Relaxed crystal structures

CuInP2Se6 (P-31c), relaxed in r2SCAN+rVV10:
{"group": "P-31c", "cell": {"a": 6.37, "c": 13.322}, "sites": [["Cu", "2c", "1/3", "2/3", 0.25], ["In", "2a", 0, 0, 0.25], ["P", "4f", "1/3", "2/3", 0.6657], ["Se", "12i", 0.0065, 0.3475, 0.1225]]}

TlCu2InSe4 (I-4), relaxed in r2SCAN+rVV10:
{"group": "I-4", "cell": {"a": 5.814, "c": 11.71}, "sites": [["Cu", "2a", 0, 0, 0], ["Cu", "2c", 0, 0.5, 0.25], ["In", "2b", 0, 0, 0.5], ["Tl", "2d", 0, 0.5, 0.75], ["Se", "8g", 0.2114, 0.2569, 0.122]]}

Cu3InSnSe5 (P1), relaxed in r2SCAN+rVV10:
{"group": "P1", "cell": {"a": 5.716, "b": 6.998, "c": 7.029, "alpha": 80.64, "beta": 66.03, "gamma": 65.96}, "sites": [["In", "1a", 0, 0, 0], ["Sn", "1a", 0.5855, 0.2277, 0.5931], ["Cu", "1a", 0.1771, 0.4239, 0.1999], ["Cu", "1a", 0.7662, 0.6151, 0.7953], ["Cu", "1a", 0.3877, 0.8073, 0.3927], ["Se", "1a", 0.1126, 0.3424, 0.9077], ["Se", "1a", 0.7429, 0.5353, 0.4874], ["Se", "1a", 0.3591, 0.6929, 0.1039], ["Se", "1a", 0.9469, 0.891, 0.6821], ["Se", "1a", 0.5007, 0.1148, 0.2981]]}

Li2CuInAs2 (I-42d), relaxed in r2SCAN+rVV10:
{"group": "I-42d", "cell": {"a": 6.012, "c": 12.029}, "sites": [["Cu", "4a", 0, 0, 0], ["In", "4b", 0, 0, 0.5], ["Li", "8c", 0, 0, 0.25], ["As", "8d", 0.229, 0.25, 0.125]]}

CuIn3As2Se2 (Pm), relaxed in r2SCAN+rVV10:
{"group": "Pm", "cell": {"a": 8.418, "b": 4.219, "c": 5.906, "beta": 89.85}, "sites": [["Cu", "1a", 0, 0, 0], ["In", "1b", 0.2474, 0.5, 0.4702], ["In", "1a", 0.5196, 0, -0.0359], ["In", "1b", 0.7591, 0.5, 0.4893], ["Se", "1b", 0.0044, 0.5, 0.2021], ["Se", "1a", 0.2363, 0, 0.7482], ["As", "1b", 0.5048, 0.5, 0.2263], ["As", "1a", 0.7854, 0, 0.7433]]}

CuIn3Sb2Se2 (P-4m2), relaxed in r2SCAN+rVV10:
{"group": "P-4m2", "cell": {"a": 4.425, "c": 11.924}, "sites": [["Cu", "1a", 0, 0, 0], ["In", "2f", 0.5, 0.5, 0.2163], ["In", "1d", 0, 0, 0.5], ["Se", "2g", 0, 0.5, 0.091], ["Sb", "2g", 0, 0.5, 0.6422]]}

Cu3InSnSe5 (Cm), relaxed in r2SCAN+rVV10:
{"group": "Im", "cell": {"a": 20.274, "b": 4.091, "c": 5.67, "beta": 89.94}, "sites": [["In", "2a", 0, 0, 0], ["Sn", "2a", 0.2123, 0, -0.0147], ["Cu", "2a", 0.4038, 0, 0.0124], ["Cu", "2a", 0.6081, 0, -0.0043], ["Cu", "2a", 0.8121, 0, 0.0123], ["Se", "2a", 0.5058, 0, 0.7853], ["Se", "2a", 0.71, 0, 0.7814], ["Se", "2a", 0.8995, 0, 0.7306], ["Se", "2a", 0.107, 0, 0.7215], ["Se", "2a", 0.3154, 0, 0.7283]]}
